Relaxed point defects in Y6Nb21C26 (Fm-3m)

Each is one defect in a periodic cell, named by the atoms that it adds and removes. Nearby atoms may have rearranged, and its site needn't be the most stable one. Unless it was free, the lattice is the bulk crystal's, which may come from another functional.

One interstitial H atom (C26HNb21Y6), relaxed in r2SCAN with the lattice free:
54
Lattice="6.8698 0 -6.8698 -6.8698 -6.8698 0 0 6.8698 -6.8698" pbc="T T T"
Y -0.001 0 -11.373
Nb 2.321 2.323 -11.421
Nb 4.546 4.548 -11.421
C -2.285 -2.284 -9.157
Nb -0.001 -2.281 -9.154
C 2.282 -2.284 -9.157
Nb -2.282 0 -9.154
Nb 2.279 0 -9.154
C -2.285 2.284 -9.157
Nb -0.001 2.281 -9.154
C 2.282 2.284 -9.157
Nb 4.546 2.323 -9.196
Nb 2.321 4.548 -9.196
C -0.001 0 -9.091
Y -0.001 -4.5 -6.873
Nb -2.282 -2.281 -6.873
Nb 2.279 -2.281 -6.873
C -0.001 -2.217 -6.873
Y -4.501 0 -6.873
C -2.219 0 -6.873
Nb -0.001 0 -6.873
C 2.216 0 -6.873
Y 4.499 0 -6.873
C -0.001 2.218 -6.873
Nb -2.282 2.281 -6.873
Nb 2.279 2.281 -6.873
C 4.479 2.389 -6.873
Y -0.001 4.5 -6.873
C 2.388 4.481 -6.873
C -0.001 0 -4.656
Nb -2.324 -4.547 -4.551
Nb -4.549 -2.322 -4.551
C -2.285 -2.284 -4.589
Nb -0.001 -2.281 -4.592
C 2.282 -2.284 -4.589
Nb -2.282 0 -4.592
Nb 2.279 0 -4.592
C -2.285 2.284 -4.589
Nb -0.001 2.281 -4.592
C 2.282 2.284 -4.589
C -0.001 -4.481 -4.484
C -4.482 0 -4.484
C 4.479 0 -4.484
C -0.001 4.481 -4.484
C -0.001 -2.389 -2.392
C -2.391 0 -2.392
Y -0.001 0 -2.373
C 2.388 0 -2.392
C -0.001 2.389 -2.392
Nb -4.549 -4.547 -2.326
Nb -2.324 -2.322 -2.326
C -4.482 -4.481 -0.003
C -2.391 -2.389 -0.003
H -0.001 0 -0.003
